Sr2LiAgIn4Sn2 (Amm2)

This crystal was modelled from SrAgIn2Sn (I4mm; itself a constructed crystal) by making a 1 + 1 superlattice of Ag and Li (110) planes.

Our DFT code relaxed the cell in r2SCAN, with our DFT code's soft PAW datasets, plane waves to 500 eV, Gaussian smearing of 0.1 eV. That geometry also served for TASK (VASP). A copy was also relaxed with PBEsol (our DFT code) and the machine-learned potential PET-OMat-S.

Computing times, on virtual CPUs of a shared AMD EPYC server
Method | k-points | One run
r2SCAN (our DFT code) | 5×6×6 | 2.6 min on 1 CPU
r2SCAN (VASP) | 5×6×6 | not given
PBEsol (our DFT code) | 5×6×6 | 82 s on 1 CPU
TASK (VASP) | 5×6×6 | not given
r2SCAN+SOC (our DFT code) | 5×6×6 | 88 s on 6 CPUs
HSE06 (our DFT code) | 5×6×6 | 75 s on 8 CPUs
PET-OMat-S | n/a | under 1 s on 1 CPU
One run is the wall time to compute the 10-atom cell from scratch, at fixed geometry with those k-points, plus any analysis of its bands, orbitals and charges, which differs between methods.

TASK is a meta-GGA for band gaps, whose exchange depends strongly on the kinetic energy density, with LDA correlation. The density of states is a broadened average over interpolated bands, and can be 20% or more from the value at the Fermi level itself.

The crystal is orthorhombic (Amm2). Its primitive cell in extended XYZ format, in Å:
10
Lattice="0 0 -6.5769 3.048 -5.788 0 -7.0493 -0.0157 0" pbc="T T T"
Sr -0.004 -0.002 0
Sr -5.493 -2.893 -3.288
Li 0.306 -3.535 0
Ag -1.224 -0.644 -3.288
In -0.353 -5.717 -4.963
In -1.866 -2.844 -1.614
In -1.866 -2.844 -4.963
In -0.353 -5.717 -1.614
Sn -4.374 -2.303 0
Sn -2.811 -5.177 -3.288

Property | r2SCAN | PBEsol | PET-OMat-S | TASK
Formation energy (eV/atom) | −0.462 | −0.415 | −0.382 | n/a
Volume per atom (Å³) | 26.87 | 26.00 | 27.53 | n/a
Bulk modulus (GPa) | n/a | n/a | 35 | n/a
Density of states within 0.4 eV of E_F (states/eV per atom) | 0.22 | 0.25 | n/a | 0.17

It has no band gap in r2SCAN. It has none in HSE06 either.

At 0 K, PET-OMat-S finds no imaginary vibration in a supercell of 80 atoms.